Relaxed point defects in Zr2AlN (P63/mmc)

Each is one defect in a periodic cell, named by the atoms that it adds and removes. Nearby atoms may have rearranged, and its site needn't be the most stable one. Unless it was free, the lattice is the bulk crystal's, which may come from another functional.

One interstitial C atom (Al18CN18Zr36), relaxed in PBEsol with the lattice free:
73
Lattice="4.8398 8.3828 0 4.8398 -8.3828 0 0 0 -14.3176" pbc="T T T"
N 4.841 -2.804 -14.306
N 3.23 -0.014 -14.306
N 6.452 -0.014 -14.306
N 4.841 2.785 -14.293
N 3.231 5.574 -14.293
N 6.452 5.574 -14.293
Zr 4.841 -4.68 -13.083
Zr 1.606 0.924 -13.083
Zr 8.076 0.924 -13.083
Zr 3.231 -1.874 -13.041
Zr 6.451 -1.874 -13.041
Zr 4.841 0.915 -13.041
Zr 3.228 3.713 -13.04
Zr 6.454 3.713 -13.04
Zr 4.841 6.507 -13.04
Al 4.841 -6.533 -10.74
Al 3.251 -3.76 -10.74
Al 6.432 -3.76 -10.74
Al 1.608 -0.914 -10.74
Al 4.841 -0.944 -10.74
Al 8.075 -0.914 -10.74
Al 3.198 1.841 -10.74
Al 6.484 1.841 -10.74
Al 4.841 4.644 -10.741
Zr 4.841 -4.68 -8.398
Zr 3.231 -1.874 -8.44
Zr 6.451 -1.874 -8.44
Zr 1.606 0.924 -8.398
Zr 4.841 0.915 -8.44
Zr 8.076 0.924 -8.398
Zr 3.228 3.713 -8.441
Zr 6.454 3.713 -8.441
Zr 4.841 6.507 -8.441
N 4.841 -2.804 -7.175
N 3.23 -0.014 -7.175
N 6.452 -0.014 -7.175
N 1.615 2.782 -7.152
N 4.841 2.785 -7.188
N 8.068 2.782 -7.152
N 3.231 5.574 -7.188
N 6.452 5.574 -7.188
N 4.841 8.37 -7.152
Zr 3.22 -3.729 -5.92
Zr 6.462 -3.729 -5.92
Zr 1.619 -0.956 -5.92
Zr 8.064 -0.956 -5.92
Zr 4.841 -0.944 -5.913
Zr 3.24 1.852 -5.92
Zr 6.443 1.852 -5.92
Zr 4.841 4.644 -5.925
Zr 4.841 -6.533 -5.762
C 4.841 -6.533 -3.582
Al 4.841 -4.501 -3.582
Al 3.229 -1.875 -3.582
Al 6.454 -1.875 -3.582
Al 1.761 0.834 -3.582
Al 7.921 0.834 -3.582
Al 4.841 0.918 -3.582
Al 3.261 3.732 -3.582
Al 6.422 3.732 -3.582
Al 4.841 6.47 -3.582
Zr 4.841 -6.533 -1.401
Zr 4.841 -0.944 -1.251
Zr 3.22 -3.729 -1.243
Zr 6.462 -3.729 -1.243
Zr 1.619 -0.956 -1.243
Zr 8.064 -0.956 -1.243
Zr 3.24 1.852 -1.243
Zr 6.443 1.852 -1.243
Zr 4.841 4.644 -1.239
N 1.615 2.782 -0.011
N 8.068 2.782 -0.011
N 4.841 8.37 -0.011
